Relaxed crystal structures

Zr3FeN (Cmcm), relaxed in r2SCAN:
{"group": "Cmcm", "cell": {"a": 3.324, "b": 11.35, "c": 8.693}, "sites": [["Zr", "4c", 0, 0.0616, 0.25], ["Zr", "8f", 0, 0.3678, 0.0606], ["Fe", "4c", 0, 0.7427, 0.25], ["N", "4a", 0, 0, 0]]}

Zr6Co2N (P21/c), relaxed in r2SCAN:
{"group": "P2_1/c", "cell": {"a": 5.805, "b": 6.263, "c": 10.528, "beta": 121.9}, "sites": [["Zr", "4e", 0.1014, 0.0318, 0.2414], ["Zr", "4e", 0.2419, 0.685, 0.0624], ["Zr", "4e", 0.3784, 0.1822, 0.0659], ["Co", "4e", 0.3146, 0.1026, 0.7559], ["N", "2a", 0, 0, 0]]}

Zr6Co2N (C2/m), relaxed in r2SCAN:
{"group": "C2/m", "cell": {"a": 11.028, "b": 3.286, "c": 8.922, "beta": 90.69}, "sites": [["Zr", "4i", 0.0712, 0, 0.2403], ["Zr", "4i", 0.3673, 0, 0.0631], ["Zr", "4i", 0.3642, 0, 0.4391], ["Co", "4i", 0.7577, 0, 0.2598], ["N", "2a", 0, 0, 0]]}

UZr5C6 (C2/m), relaxed in r2SCAN:
{"group": "C2/m", "cell": {"a": 5.83, "b": 10.087, "c": 5.833, "beta": 109.49}, "sites": [["U", "2a", 0, 0, 0], ["Zr", "2d", 0, 0.5, 0.5], ["Zr", "4g", 0, 0.3339, 0], ["Zr", "4h", 0, 0.1678, 0.5], ["C", "4i", 0.2455, 0, 0.7548], ["C", "8j", 0.2463, 0.1636, 0.249]]}

Zr4CoN2 (Cmcm), relaxed in r2SCAN:
{"group": "Cmcm", "cell": {"a": 3.276, "b": 11.001, "c": 11.668}, "sites": [["Zr", "4a", 0, 0, 0], ["Zr", "4c", 0, 0.4342, 0.25], ["Zr", "8f", 0, 0.2682, 0.6113], ["Co", "4c", 0, 0.1117, 0.25], ["N", "8f", 0, 0.3663, 0.0593]]}
